Relaxed structures from a DFT study of Se on Si's site at the coherent twin boundary on (111) in Si (Fd-3m)

They can include metastable forms, forms that only their symmetry keeps from distorting, and reference structures, such as a clean host or a free molecule. Many lattices were held, and may come from another functional. Learned potentials proposed many of the starting structures, and made any amorphous part.

A periodic cell with the fault and a point defect at one site (1 Se and 287 Si atoms), relaxed in r2SCAN:
288
Lattice="11.54 -6.6626 0 0 13.3252 0 0 0 37.7229" pbc="T T T"
Si 5.769 -3.33 2.334
Si 9.618 -3.331 2.339
Si 0.001 0 2.344
Si 3.848 0 2.339
Si 7.695 0 2.339
Si 1.925 3.332 2.339
Si 5.774 3.333 2.335
Si 9.618 3.331 2.339
Si 0.001 6.659 2.334
Si 3.848 6.663 2.339
Si 7.694 6.662 2.339
Si 1.925 9.994 2.339
Si 7.692 -4.44 3.117
Si 1.925 -1.11 3.126
Si 5.772 -1.111 3.122
Si 9.619 -1.11 3.123
Si 0.001 2.221 3.126
Si 3.85 2.222 3.118
Si 7.695 2.221 3.123
Si 1.925 5.553 3.122
Si 5.772 5.552 3.123
Si 9.618 5.552 3.127
Si 0.002 8.88 3.117
Si 3.849 8.883 3.123
Si 1.928 -1.114 5.483
Si 5.774 -1.112 5.478
Si 9.617 -1.109 5.478
Si 0 2.225 5.483
Si 3.852 2.223 5.475
Si 7.692 2.219 5.479
Si 9.614 5.55 5.484
Si 1.925 5.554 5.478
Si 5.768 5.55 5.479
Si 0 8.876 5.474
Si 3.849 8.881 5.478
Si 7.688 8.885 5.474
Si 9.611 -5.549 6.246
Si 1.928 1.112 6.247
Si 0.001 11.095 6.246
Si 3.854 -2.225 6.264
Si 7.696 -2.222 6.264
Si 5.77 1.108 6.265
Si 9.616 1.111 6.266
Si 0.001 4.448 6.264
Si 3.845 4.441 6.265
Si 7.688 4.438 6.265
Si 1.925 7.774 6.264
Si 5.771 7.77 6.266
Si 9.456 -5.457 8.576
Si 3.86 -2.229 8.617
Si 7.689 -2.212 8.616
Si 5.778 1.107 8.616
Si 9.611 1.103 8.618
Si 2.081 1.2 8.579
Si 3.849 4.447 8.616
Si 7.682 4.434 8.617
Si 0 4.455 8.617
Si 1.93 7.762 8.616
Si 5.763 7.77 8.618
Si 0.004 10.915 8.576
Si 5.783 -3.338 9.406
Si 9.612 -3.296 9.418
Si 3.878 -0.016 9.419
Si 7.691 -0.002 9.408
Si 5.759 3.323 9.405
Si 9.589 3.311 9.418
Si 1.926 3.364 9.419
Si 7.663 6.647 9.418
Si 0.002 6.675 9.406
Si 3.845 6.658 9.408
Se 11.538 6.658 9.403
Si 1.953 9.97 9.418
Si 5.773 -3.333 11.778
Si 9.607 -3.324 11.784
Si 3.859 0 11.785
Si 7.691 -0.002 11.777
Si 1.93 3.34 11.785
Si 5.766 3.327 11.778
Si 9.611 3.318 11.784
Si 0.001 6.663 11.778
Si 3.845 6.659 11.777
Si 7.681 6.662 11.784
Si 1.927 9.979 11.784
Si 0.002 -0.001 11.953
Si 7.687 -2.217 12.572
Si 1.95 1.124 12.568
Si 5.777 1.111 12.572
Si 9.615 1.101 12.57
Si -0.001 4.442 12.566
Si 3.852 4.444 12.572
Si 7.69 4.438 12.566
Si 1.925 7.763 12.572
Si 5.763 7.774 12.57
Si 9.592 7.785 12.565
Si -0.001 11.074 12.565
Si 3.848 11.101 12.565
Si 9.615 -5.552 14.921
Si 7.692 -2.22 14.924
Si 1.927 1.111 14.924
Si 5.773 1.11 14.925
Si 9.617 1.107 14.923
Si 0 4.443 14.919
Si 3.849 4.442 14.925
Si 7.692 4.439 14.919
Si 1.925 7.769 14.924
Si 5.769 7.772 14.923
Si 0.001 11.101 14.921
Si 3.849 11.101 14.919
Si 7.689 -4.44 15.707
Si 1.925 -1.112 15.699
Si 5.77 -1.111 15.706
Si 9.617 -1.112 15.706
Si 0.001 2.221 15.698
Si 3.853 2.222 15.709
Si 7.695 2.219 15.706
Si 1.924 5.55 15.706
Si 5.771 5.551 15.706
Si 9.616 5.55 15.698
Si 0.001 8.876 15.707
Si 3.847 8.882 15.706
Si 7.694 -4.443 18.061
Si 1.924 -1.112 18.056
Si 5.77 -1.112 18.06
Si 9.618 -1.112 18.06
Si 0.001 2.22 18.056
Si 3.849 2.22 18.063
Si 7.695 2.22 18.06
Si 1.924 5.55 18.06
Si 5.772 5.551 18.06
Si 9.618 5.551 18.055
Si 0.001 8.882 18.061
Si 3.848 8.883 18.06
Si 5.771 -3.333 18.846
Si 9.618 -3.333 18.844
Si 0.001 -0.001 18.841
Si 3.847 -0.001 18.844
Si 7.694 -0.001 18.844
Si 1.924 3.33 18.844
Si 5.772 3.33 18.846
Si 9.618 3.331 18.844
Si 0.001 6.661 18.846
Si 3.848 6.661 18.844
Si 7.695 6.661 18.844
Si 1.924 9.993 18.844
Si 5.771 -3.332 21.201
Si 9.619 -3.333 21.199
Si 0.001 -0.001 21.197
Si 3.847 -0.001 21.2
Si 7.695 -0.001 21.199
Si 1.924 3.33 21.2
Si 5.772 3.331 21.201
Si 9.618 3.331 21.199
Si 0.001 6.661 21.201
Si 3.848 6.662 21.199
Si 7.695 6.662 21.199
Si 1.925 9.994 21.199
Si 9.618 -5.553 21.984
Si 3.848 -2.222 21.985
Si 7.695 -2.222 21.984
Si 1.924 1.109 21.984
Si 5.771 1.109 21.984
Si 9.618 1.11 21.984
Si 0.001 4.44 21.985
Si 3.847 4.441 21.984
Si 7.695 4.441 21.985
Si 1.925 7.773 21.984
Si 5.771 7.772 21.984
Si 0.001 11.104 21.984
Si 9.619 -5.553 24.34
Si 3.848 -2.221 24.34
Si 7.695 -2.221 24.34
Si 1.925 1.11 24.34
Si 5.771 1.11 24.34
Si 9.618 1.11 24.339
Si 0.002 4.441 24.34
Si 3.848 4.441 24.34
Si 7.695 4.442 24.34
Si 1.925 7.773 24.34
Si 5.772 7.772 24.339
Si 0.002 11.104 24.34
Si 7.695 -4.442 25.124
Si 1.925 -1.111 25.124
Si 5.772 -1.111 25.124
Si 9.618 -1.111 25.124
Si 0.002 2.22 25.124
Si 3.848 2.22 25.124
Si 7.695 2.22 25.124
Si 1.925 5.552 25.124
Si 5.771 5.552 25.124
Si 9.618 5.552 25.125
Si 0.002 8.883 25.124
Si 3.848 8.883 25.124
Si 7.695 -4.442 27.477
Si 1.925 -1.11 27.478
Si 5.772 -1.11 27.477
Si 9.619 -1.11 27.477
Si 0.002 2.221 27.478
Si 3.849 2.221 27.477
Si 7.695 2.221 27.477
Si 1.925 5.552 27.477
Si 5.772 5.552 27.477
Si 9.619 5.552 27.478
Si 0.002 8.884 27.477
Si 3.849 8.884 27.477
Si 5.772 -3.331 28.266
Si 9.618 -3.331 28.266
Si 0.002 0 28.266
Si 3.848 0 28.266
Si 7.695 0 28.265
Si 1.925 3.331 28.266
Si 5.772 3.331 28.266
Si 9.618 3.331 28.266
Si 0.002 6.663 28.266
Si 3.849 6.663 28.265
Si 7.695 6.663 28.266
Si 1.925 9.994 28.266
Si 5.772 -3.331 30.64
Si 9.619 -3.331 30.64
Si 0.002 0 30.639
Si 3.849 0 30.64
Si 7.695 0 30.639
Si 1.925 3.332 30.64
Si 5.772 3.332 30.64
Si 9.619 3.332 30.64
Si 0.002 6.663 30.64
Si 3.849 6.663 30.639
Si 7.695 6.663 30.64
Si 1.925 9.994 30.64
Si 7.696 -4.441 31.428
Si 1.925 -1.11 31.428
Si 5.772 -1.11 31.428
Si 9.619 -1.11 31.428
Si 0.002 2.221 31.427
Si 3.849 2.221 31.428
Si 7.695 2.221 31.428
Si 1.926 5.553 31.428
Si 5.772 5.553 31.428
Si 9.619 5.553 31.428
Si 0.002 8.884 31.428
Si 3.849 8.884 31.428
Si 7.696 -4.442 33.782
Si 1.925 -1.11 33.781
Si 5.772 -1.11 33.781
Si 9.619 -1.11 33.781
Si 0.002 2.221 33.781
Si 3.848 2.221 33.782
Si 7.695 2.221 33.781
Si 1.925 5.553 33.781
Si 5.772 5.553 33.781
Si 9.619 5.553 33.781
Si 0.002 8.884 33.782
Si 3.849 8.884 33.781
Si 9.619 -5.552 34.567
Si 3.848 -2.22 34.564
Si 7.696 -2.22 34.566
Si 1.925 1.111 34.566
Si 5.772 1.111 34.566
Si 9.619 1.111 34.566
Si 0.002 4.442 34.564
Si 3.849 4.442 34.566
Si 7.696 4.442 34.564
Si 1.926 7.774 34.566
Si 5.772 7.773 34.566
Si 0.002 11.105 34.567
Si 9.619 -5.552 36.922
Si 3.847 -2.22 36.919
Si 7.695 -2.221 36.922
Si 1.925 1.11 36.922
Si 5.771 1.11 36.922
Si 9.618 1.111 36.922
Si 0.002 4.44 36.919
Si 3.848 4.442 36.922
Si 7.696 4.442 36.919
Si 1.925 7.773 36.922
Si 5.772 7.773 36.922
Si 0.002 11.105 36.922
Si 5.77 -3.33 37.703
Si 9.619 -3.331 37.707
Si 0.002 0 37.709
Si 3.848 0 37.707
Si 7.695 0 37.706
Si 1.924 3.331 37.707
Si 5.773 3.332 37.704
Si 9.618 3.332 37.707
Si 0.002 6.661 37.703
Si 3.849 6.663 37.706
Si 7.696 6.662 37.707
Si 1.925 9.995 37.707

A periodic cell with the fault and a point defect at one site (1 Se and 287 Si atoms), relaxed in r2SCAN:
288
Lattice="11.54 -6.6626 0 0 13.3252 0 0 0 37.7229" pbc="T T T"
Si 5.768 -3.331 2.34
Si 9.61 -3.327 2.336
Si 3.846 0 2.344
Si 7.692 0.001 2.34
Si 11.538 0.001 2.34
Si 1.922 3.334 2.344
Si 5.773 3.335 2.335
Si 9.615 3.332 2.34
Si 3.845 6.663 2.34
Si 7.691 6.663 2.34
Si 11.537 6.662 2.344
Si 1.922 9.989 2.335
Si 7.691 -4.441 3.123
Si 11.536 -4.439 3.121
Si 5.77 -1.111 3.126
Si 9.615 -1.108 3.123
Si 3.848 2.223 3.12
Si 7.693 2.222 3.123
Si 11.538 2.221 3.123
Si 1.922 5.555 3.126
Si 5.769 5.554 3.123
Si 9.613 5.552 3.125
Si 3.846 8.883 3.123
Si 1.922 12.212 3.12
Si 11.514 -4.427 5.476
Si 5.771 -1.112 5.48
Si 9.61 -1.106 5.478
Si 3.867 2.234 5.476
Si 7.696 2.223 5.478
Si 11.536 2.216 5.478
Si 1.921 5.557 5.48
Si 5.772 5.556 5.478
Si 9.611 5.55 5.48
Si 3.846 8.878 5.478
Si 7.686 8.885 5.478
Si 1.921 12.188 5.475
Si 1.92 1.11 6.103
Si 7.693 -2.222 6.268
Si 11.534 -2.211 6.263
Si 5.777 1.109 6.263
Si 9.614 1.111 6.267
Si 7.689 4.441 6.268
Si 11.531 4.435 6.262
Si 3.848 4.451 6.263
Si 1.921 7.776 6.268
Si 5.768 7.773 6.267
Si 9.605 7.772 6.262
Si 3.851 11.097 6.263
Si 7.681 -2.216 8.621
Si 11.51 -2.199 8.613
Se 1.92 1.109 8.617
Si 5.794 1.123 8.612
Si 9.614 1.112 8.62
Si 7.699 4.447 8.622
Si 11.534 4.411 8.611
Si 3.869 4.46 8.612
Si 1.919 7.763 8.621
Si 5.769 7.774 8.62
Si 9.586 7.786 8.611
Si 3.848 11.07 8.612
Si 9.604 -3.327 9.412
Si 7.696 0.001 9.41
Si 11.533 0.009 9.413
Si 5.775 3.336 9.413
Si 9.611 3.326 9.411
Si 3.848 6.668 9.41
Si 7.685 6.664 9.411
Si 1.919 9.983 9.412
Si 5.772 9.987 9.412
Si 4.008 -0.1 9.466
Si 1.917 3.527 9.468
Si 11.377 6.57 9.464
Si 9.61 -3.33 11.784
Si 3.858 -0.008 11.799
Si 7.689 0.002 11.781
Si 11.536 -0.001 11.782
Si 1.92 3.349 11.799
Si 5.77 3.333 11.785
Si 9.616 3.331 11.781
Si 3.845 6.66 11.781
Si 7.691 6.665 11.781
Si 11.524 6.655 11.799
Si 1.92 9.99 11.784
Si 5.766 9.994 11.782
Si 9.607 -5.547 12.574
Si 7.686 -2.218 12.568
Si 11.529 -2.217 12.574
Si 1.921 1.111 12.558
Si 5.773 1.116 12.575
Si 9.614 1.111 12.568
Si 3.851 4.445 12.575
Si 7.695 4.444 12.568
Si 11.538 4.434 12.574
Si 1.921 7.768 12.568
Si 5.767 7.773 12.568
Si 3.842 11.096 12.574
Si 9.614 -5.549 14.927
Si 7.691 -2.22 14.922
Si 11.535 -2.22 14.927
Si 1.922 1.111 14.924
Si 5.77 1.114 14.927
Si 9.615 1.111 14.923
Si 3.848 4.443 14.928
Si 7.692 4.443 14.923
Si 1.922 7.773 14.923
Si 5.768 7.774 14.923
Si 0 11.103 14.927
Si 3.843 11.102 14.927
Si 7.689 -4.44 15.709
Si 1.922 -1.109 15.708
Si 5.768 -1.11 15.706
Si 9.613 -1.108 15.709
Si -0.001 2.221 15.708
Si 3.844 2.221 15.708
Si 7.694 2.223 15.71
Si 11.538 2.219 15.709
Si 1.921 5.552 15.707
Si 5.77 5.554 15.71
Si 9.615 5.553 15.707
Si 3.845 8.882 15.709
Si 7.691 -4.44 18.064
Si 1.922 -1.109 18.063
Si 5.769 -1.109 18.062
Si 9.615 -1.109 18.064
Si -0.001 2.222 18.063
Si 3.845 2.222 18.063
Si 7.693 2.222 18.064
Si 11.539 2.221 18.064
Si 1.922 5.553 18.062
Si 5.77 5.554 18.065
Si 9.616 5.553 18.062
Si 3.845 8.884 18.064
Si 11.539 -6.662 18.847
Si 5.768 -3.33 18.848
Si 9.615 -3.33 18.848
Si 3.845 0.001 18.847
Si 7.691 0.001 18.848
Si 11.539 0 18.848
Si 1.922 3.332 18.847
Si 5.769 3.333 18.848
Si 9.616 3.333 18.848
Si 3.845 6.663 18.848
Si 7.693 6.664 18.848
Si 1.922 9.994 18.848
Si 5.769 -3.33 21.203
Si 9.616 -3.33 21.203
Si -0.001 0.001 21.203
Si 3.846 0.001 21.203
Si 7.692 0.001 21.203
Si 1.923 3.332 21.203
Si 5.77 3.333 21.203
Si 9.616 3.333 21.203
Si -0.001 6.663 21.203
Si 3.846 6.663 21.203
Si 7.693 6.664 21.203
Si 1.923 9.995 21.203
Si 9.616 -5.551 21.988
Si 3.846 -2.22 21.988
Si 7.692 -2.22 21.988
Si 1.923 1.111 21.988
Si 5.769 1.112 21.988
Si 9.616 1.111 21.988
Si -0.001 4.442 21.988
Si 3.846 4.442 21.988
Si 7.693 4.443 21.988
Si 1.922 7.774 21.988
Si 5.769 7.774 21.988
Si -0.001 11.105 21.988
Si 9.616 -5.551 24.343
Si 3.846 -2.22 24.343
Si 7.693 -2.22 24.343
Si 1.923 1.112 24.343
Si 5.769 1.112 24.343
Si 9.616 1.112 24.343
Si -0.001 4.443 24.343
Si 3.846 4.443 24.343
Si 7.693 4.443 24.343
Si 1.923 7.774 24.343
Si 5.77 7.774 24.343
Si 0 11.106 24.343
Si 7.693 -4.441 25.127
Si 1.923 -1.109 25.127
Si 5.769 -1.109 25.127
Si 9.616 -1.109 25.127
Si -0.001 2.222 25.127
Si 3.846 2.222 25.127
Si 7.693 2.222 25.127
Si 1.923 5.553 25.127
Si 5.769 5.553 25.127
Si 9.616 5.553 25.127
Si -0.001 8.885 25.127
Si 3.846 8.885 25.127
Si 7.693 -4.44 27.48
Si 1.923 -1.109 27.48
Si 5.77 -1.109 27.48
Si 9.617 -1.109 27.48
Si 0 2.222 27.48
Si 3.847 2.222 27.48
Si 7.693 2.222 27.48
Si 1.923 5.554 27.48
Si 5.77 5.553 27.48
Si 9.617 5.554 27.48
Si 0 8.885 27.48
Si 3.847 8.885 27.48
Si 5.77 -3.33 28.269
Si 9.616 -3.33 28.268
Si 0 0.001 28.268
Si 3.846 0.001 28.268
Si 7.693 0.001 28.268
Si 1.923 3.332 28.268
Si 5.77 3.332 28.269
Si 9.616 3.333 28.268
Si 0 6.664 28.269
Si 3.846 6.664 28.268
Si 7.693 6.664 28.268
Si 1.923 9.995 28.268
Si 5.77 -3.33 30.643
Si 9.616 -3.33 30.643
Si 0 0.001 30.642
Si 3.846 0.001 30.642
Si 7.693 0.001 30.642
Si 1.923 3.332 30.642
Si 5.769 3.332 30.643
Si 9.616 3.332 30.642
Si 0 6.664 30.643
Si 3.846 6.664 30.642
Si 7.693 6.664 30.642
Si 1.923 9.995 30.642
Si 7.693 -4.441 31.43
Si 1.923 -1.109 31.43
Si 5.769 -1.109 31.429
Si 9.616 -1.109 31.43
Si 0 2.222 31.431
Si 3.846 2.222 31.43
Si 7.693 2.222 31.43
Si 1.923 5.553 31.429
Si 5.77 5.554 31.43
Si 9.617 5.554 31.429
Si 0 8.885 31.43
Si 3.846 8.885 31.43
Si 7.693 -4.441 33.784
Si 1.923 -1.109 33.784
Si 5.769 -1.109 33.782
Si 9.616 -1.109 33.784
Si 0 2.222 33.784
Si 3.846 2.222 33.784
Si 7.692 2.222 33.784
Si 1.923 5.553 33.782
Si 5.769 5.553 33.784
Si 9.616 5.554 33.782
Si -0.001 8.885 33.784
Si 3.846 8.885 33.784
Si 9.616 -5.551 34.568
Si 3.846 -2.219 34.568
Si 7.692 -2.219 34.566
Si 1.923 1.112 34.569
Si 5.769 1.111 34.568
Si 9.616 1.112 34.568
Si 0 4.443 34.568
Si 3.846 4.443 34.568
Si 7.693 4.443 34.566
Si 1.923 7.773 34.566
Si 5.769 7.774 34.568
Si -0.001 11.106 34.568
Si 9.616 -5.551 36.923
Si 3.845 -2.22 36.923
Si 7.691 -2.219 36.921
Si 1.922 1.111 36.925
Si 5.769 1.111 36.923
Si 9.615 1.112 36.923
Si -0.001 4.443 36.923
Si 3.845 4.443 36.923
Si 7.693 4.443 36.921
Si 11.538 4.443 36.923
Si 1.922 7.773 36.921
Si 5.769 7.774 36.923
Si 11.539 -6.662 37.71
Si 5.769 -3.33 37.707
Si 9.614 -3.33 37.705
Si 3.846 0.001 37.71
Si 7.692 0.001 37.707
Si 1.922 3.333 37.71
Si 5.77 3.333 37.704
Si 9.615 3.333 37.707
Si -0.001 6.664 37.707
Si 3.845 6.664 37.707
Si 7.692 6.664 37.707
Si 1.922 9.993 37.704

A periodic cell with the fault and a point defect at one site (1 Se and 287 Si atoms), relaxed in r2SCAN:
288
Lattice="11.54 -6.6626 0 0 13.3252 0 0 0 37.7229" pbc="T T T"
Si 5.775 -3.334 2.338
Si 9.614 -3.33 2.331
Si 3.852 -0.003 2.335
Si 7.698 -0.003 2.337
Si 1.926 3.333 2.334
Si 5.777 3.333 2.332
Si 9.616 3.329 2.338
Si 0.002 6.664 2.338
Si 3.848 6.664 2.337
Si 7.693 6.66 2.338
Si 1.925 9.988 2.332
Si 0 13.322 2.335
Si 7.698 -4.445 3.125
Si 11.539 -4.441 3.098
Si 5.776 -1.113 3.124
Si 9.621 -1.113 3.123
Si 3.851 2.221 3.099
Si 7.693 2.218 3.124
Si 9.616 5.55 3.124
Si 1.925 5.554 3.124
Si 5.769 5.55 3.124
Si 0.001 8.886 3.125
Si 3.849 8.885 3.123
Si 1.926 12.21 3.1
Si 11.372 -4.341 5.418
Si 4.012 2.314 5.422
Si 1.928 12.02 5.421
Si 5.782 -1.117 5.48
Si 9.613 -1.105 5.476
Si 7.7 2.22 5.477
Si 11.539 2.215 5.479
Si 9.609 5.546 5.48
Si 1.925 5.562 5.48
Si 5.774 5.556 5.477
Si 3.851 8.874 5.476
Si 7.689 8.882 5.479
Si 7.704 -2.226 6.265
Si 11.538 -2.188 6.275
Se 1.924 1.109 6.258
Si 5.799 1.095 6.275
Si 9.616 1.109 6.264
Si 7.686 4.436 6.264
Si 11.516 4.424 6.274
Si 3.849 4.471 6.275
Si 1.925 7.782 6.265
Si 5.77 7.771 6.264
Si 9.591 7.758 6.275
Si 3.876 11.083 6.274
Si 7.693 -2.222 8.618
Si 11.533 -2.215 8.624
Si 5.779 1.111 8.624
Si 9.617 1.109 8.616
Si 3.853 4.446 8.624
Si 7.693 4.44 8.617
Si 11.538 4.432 8.623
Si 1.923 7.77 8.617
Si 5.77 7.771 8.616
Si 9.608 7.773 8.623
Si 3.85 11.093 8.623
Si 1.924 1.108 8.773
Si 9.614 -3.332 9.409
Si 3.868 -0.015 9.41
Si 7.699 -0.003 9.409
Si 11.538 0.005 9.41
Si 5.772 3.331 9.41
Si 9.612 3.326 9.409
Si 1.923 3.353 9.41
Si 11.519 6.649 9.411
Si 3.848 6.666 9.409
Si 7.688 6.659 9.409
Si 1.923 9.989 9.409
Si 5.774 9.987 9.41
Si 9.618 -3.333 11.783
Si 3.85 -0.004 11.785
Si 7.695 -0.003 11.782
Si 1.923 3.334 11.785
Si 5.769 3.329 11.784
Si 9.614 3.328 11.782
Si 0 6.663 11.783
Si 3.847 6.663 11.782
Si 7.691 6.66 11.782
Si 11.536 6.658 11.786
Si 1.923 9.993 11.783
Si 5.772 9.991 11.783
Si 7.694 -2.223 12.57
Si 11.539 -2.219 12.571
Si 1.923 1.108 12.561
Si 5.773 1.108 12.571
Si 9.616 1.108 12.571
Si 3.848 4.443 12.571
Si 7.692 4.439 12.57
Si 11.538 4.437 12.571
Si 1.923 7.773 12.571
Si 5.77 7.771 12.571
Si 9.613 7.771 12.571
Si 3.849 11.1 12.571
Si 9.617 -5.553 14.924
Si 7.694 -2.222 14.924
Si 1.924 1.109 14.919
Si 5.771 1.11 14.924
Si 9.617 1.109 14.924
Si 0 4.44 14.925
Si 3.847 4.441 14.924
Si 7.694 4.44 14.924
Si 1.924 7.772 14.924
Si 5.77 7.772 14.924
Si 0.001 11.102 14.924
Si 3.847 11.102 14.924
Si 7.694 -4.443 15.708
Si 1.924 -1.111 15.706
Si 5.77 -1.112 15.707
Si 9.617 -1.112 15.708
Si 0.001 2.219 15.706
Si 3.846 2.219 15.706
Si 7.694 2.22 15.708
Si 1.924 5.551 15.707
Si 5.771 5.551 15.708
Si 9.617 5.551 15.707
Si 0 8.882 15.708
Si 3.847 8.882 15.708
Si 7.694 -4.443 18.063
Si 1.924 -1.111 18.061
Si 5.771 -1.111 18.062
Si 9.617 -1.111 18.063
Si 0.001 2.22 18.061
Si 3.847 2.22 18.062
Si 7.694 2.22 18.063
Si 1.924 5.551 18.063
Si 5.771 5.551 18.063
Si 9.618 5.551 18.063
Si 0.001 8.882 18.063
Si 3.848 8.882 18.063
Si 5.771 -3.332 18.847
Si 9.618 -3.333 18.847
Si 0.001 -0.001 18.847
Si 3.847 -0.001 18.846
Si 7.694 -0.001 18.847
Si 1.924 3.33 18.847
Si 5.771 3.33 18.847
Si 9.618 3.33 18.847
Si 0.001 6.661 18.847
Si 3.847 6.661 18.847
Si 7.694 6.661 18.847
Si 1.924 9.993 18.847
Si 5.771 -3.332 21.202
Si 9.618 -3.332 21.202
Si 0.001 -0.001 21.202
Si 3.848 -0.001 21.201
Si 7.694 -0.001 21.202
Si 1.924 3.331 21.202
Si 5.771 3.33 21.202
Si 9.618 3.331 21.202
Si 0.001 6.662 21.202
Si 3.848 6.662 21.202
Si 7.695 6.662 21.202
Si 1.924 9.993 21.202
Si 9.618 -5.553 21.986
Si 3.848 -2.222 21.986
Si 7.694 -2.222 21.986
Si 1.924 1.11 21.986
Si 5.771 1.109 21.986
Si 9.617 1.109 21.986
Si 0.001 4.441 21.986
Si 3.848 4.441 21.986
Si 7.694 4.441 21.986
Si 1.924 7.772 21.986
Si 5.771 7.772 21.986
Si 0.001 11.103 21.986
Si 9.618 -5.553 24.341
Si 3.848 -2.221 24.341
Si 7.695 -2.221 24.341
Si 1.925 1.11 24.341
Si 5.771 1.11 24.341
Si 9.618 1.11 24.341
Si 0.002 4.441 24.341
Si 3.848 4.441 24.341
Si 7.695 4.441 24.341
Si 1.925 7.772 24.341
Si 5.772 7.773 24.341
Si 0.001 11.104 24.341
Si 7.695 -4.442 25.125
Si 1.925 -1.111 25.125
Si 5.771 -1.111 25.125
Si 9.618 -1.111 25.125
Si 0.001 2.22 25.125
Si 3.848 2.22 25.125
Si 7.695 2.22 25.125
Si 1.925 5.551 25.125
Si 5.771 5.551 25.125
Si 9.618 5.551 25.125
Si 0.001 8.883 25.125
Si 3.848 8.883 25.125
Si 7.695 -4.442 27.478
Si 1.925 -1.111 27.478
Si 5.772 -1.111 27.478
Si 9.618 -1.111 27.478
Si 0.002 2.221 27.478
Si 3.849 2.221 27.478
Si 7.695 2.22 27.478
Si 1.925 5.552 27.478
Si 5.772 5.552 27.478
Si 9.619 5.552 27.478
Si 0.002 8.883 27.478
Si 3.848 8.883 27.478
Si 5.772 -3.332 28.266
Si 9.618 -3.332 28.266
Si 0.002 0 28.266
Si 3.848 0 28.265
Si 7.695 0 28.265
Si 1.925 3.331 28.265
Si 5.772 3.331 28.266
Si 9.618 3.331 28.265
Si 0.002 6.662 28.265
Si 3.848 6.662 28.265
Si 7.695 6.662 28.265
Si 1.925 9.993 28.266
Si 5.772 -3.332 30.639
Si 9.618 -3.332 30.64
Si 0.002 0 30.639
Si 3.848 0 30.639
Si 7.695 0 30.639
Si 1.925 3.33 30.639
Si 5.772 3.331 30.64
Si 9.618 3.331 30.639
Si 0.002 6.662 30.639
Si 3.849 6.662 30.639
Si 7.695 6.662 30.639
Si 1.925 9.993 30.64
Si 7.695 -4.442 31.427
Si 1.925 -1.111 31.427
Si 5.771 -1.11 31.425
Si 9.619 -1.11 31.427
Si 0.002 2.221 31.428
Si 3.849 2.221 31.427
Si 7.696 2.221 31.427
Si 1.925 5.551 31.425
Si 5.772 5.552 31.427
Si 9.619 5.552 31.425
Si 0.002 8.883 31.427
Si 3.849 8.883 31.427
Si 7.696 -4.443 33.78
Si 1.926 -1.111 33.781
Si 5.771 -1.11 33.778
Si 9.619 -1.111 33.78
Si 0.002 2.22 33.781
Si 3.849 2.22 33.781
Si 7.696 2.22 33.78
Si 1.926 5.55 33.777
Si 5.773 5.552 33.78
Si 9.62 5.552 33.778
Si 0.002 8.882 33.78
Si 3.849 8.882 33.78
Si 9.619 -5.553 34.564
Si 3.849 -2.221 34.564
Si 7.694 -2.22 34.561
Si 1.926 1.11 34.564
Si 5.772 1.11 34.564
Si 9.619 1.11 34.565
Si 0.003 4.441 34.564
Si 3.849 4.441 34.564
Si 7.697 4.442 34.561
Si 1.925 7.77 34.561
Si 5.772 7.772 34.565
Si 0.002 11.104 34.564
Si 9.618 -5.553 36.919
Si 3.85 -2.223 36.919
Si 7.693 -2.22 36.914
Si 1.926 1.109 36.921
Si 5.774 1.109 36.918
Si 9.619 1.109 36.921
Si 0.002 4.442 36.919
Si 3.85 4.442 36.918
Si 7.699 4.442 36.915
Si 1.926 7.769 36.915
Si 5.773 7.772 36.921
Si 0.002 11.102 36.918
Si 5.773 -3.332 37.705
Si 9.616 -3.33 37.696
Si 0.002 -0.002 37.703
Si 3.85 -0.001 37.702
Si 7.696 -0.002 37.704
Si 1.926 3.331 37.702
Si 5.776 3.332 37.697
Si 9.619 3.331 37.704
Si 0.003 6.662 37.704
Si 3.849 6.662 37.704
Si 7.696 6.661 37.705
Si 1.926 9.989 37.696
